Relaxed point defects in La2Hf2O7 (Fd-3m)

Each is one defect in a periodic cell, named by the atoms that it adds and removes. Nearby atoms may have rearranged, and its site needn't be the most stable one. Unless it was free, the lattice is the bulk crystal's, which may come from another functional.

One O vacancy (Hf16La16O55), relaxed in r2SCAN:
87
Lattice="0 10.7733 0 -10.7733 0 0 -10.7733 10.7733 10.7733" pbc="T T T"
La -10.775 0.004 0.004
Hf -5.35 0.007 0.007
Hf -2.715 2.683 0.011
La -5.374 5.375 0.002
Hf -8.068 8.094 0.005
La -2.693 8.081 0.002
O -1.333 4.027 0.842
O -6.734 9.5 0.87
O -9.417 1.347 1.347
O -1.836 1.347 1.347
O -9.42 4.534 1.332
O -11.638 6.733 1.347
O -7.2 6.733 1.347
O -4.041 6.733 1.347
O -4.01 9.839 1.325
O -4.01 3.628 1.368
O -9.42 8.933 1.361
O -6.734 3.967 1.823
O -12.106 9.439 1.851
La -10.775 2.689 2.689
Hf -5.35 2.687 2.687
Hf -8.068 5.373 2.688
La -2.693 5.385 2.691
Hf -10.778 8.071 2.697
La -5.374 8.091 2.691
La -8.155 10.728 2.739
Hf -2.715 10.784 2.683
O -9.417 6.716 3.541
O -4.01 12.141 3.628
O -12.108 4.037 4.037
O -8.935 4.027 4.027
O -4.494 4.04 4.04
O -6.727 6.227 4.037
O -12.113 7.216 4.047
O -14.335 9.431 4.035
O -12.106 11.616 4.027
O -6.734 12.596 3.967
O -9.91 9.406 4.06
O -6.738 9.414 4.053
O -14.812 6.74 4.521
O -9.42 12.105 4.534
Hf -16.147 5.383 5.383
La -10.77 5.383 5.383
Hf -13.466 8.081 5.385
La -8.064 8.068 5.398
Hf -10.778 10.769 5.396
La -5.374 10.775 5.375
La -13.466 13.465 5.385
Hf -8.068 13.461 5.373
O -6.727 14.81 6.227
O -12.113 9.419 6.25
O -17.011 6.733 6.733
O -12.616 6.733 6.733
O -9.429 6.733 6.733
O -14.812 8.945 6.727
O -14.814 12.12 6.733
O -11.638 12.12 6.733
O -7.2 12.12 6.733
O -9.417 14.315 6.716
O -14.812 15.294 6.74
O -9.417 9.925 6.75
O -17.5 9.43 7.24
O -12.113 14.82 7.216
Hf -16.147 8.084 8.084
La -10.77 8.084 8.084
Hf -18.841 10.778 8.094
La -13.466 10.775 8.081
La -16.148 13.465 8.091
Hf -10.778 13.471 8.071
La -18.837 16.172 8.068
Hf -13.466 16.158 8.081
O -9.42 12.135 8.933
O -14.812 17.5 8.945
O -19.708 9.44 9.44
O -15.267 9.426 9.426
O -12.108 9.43 9.43
O -12.106 12.624 9.439
O -17.511 14.826 9.414
O -14.335 14.808 9.431
O -9.91 14.834 9.406
O -12.113 17.024 9.419
O -17.5 18.013 9.43
O -17.507 11.644 9.5
O -14.783 12.098 9.839
O -20.191 17.523 9.925
La -18.928 13.512 10.728
Hf -10.778 16.169 10.769
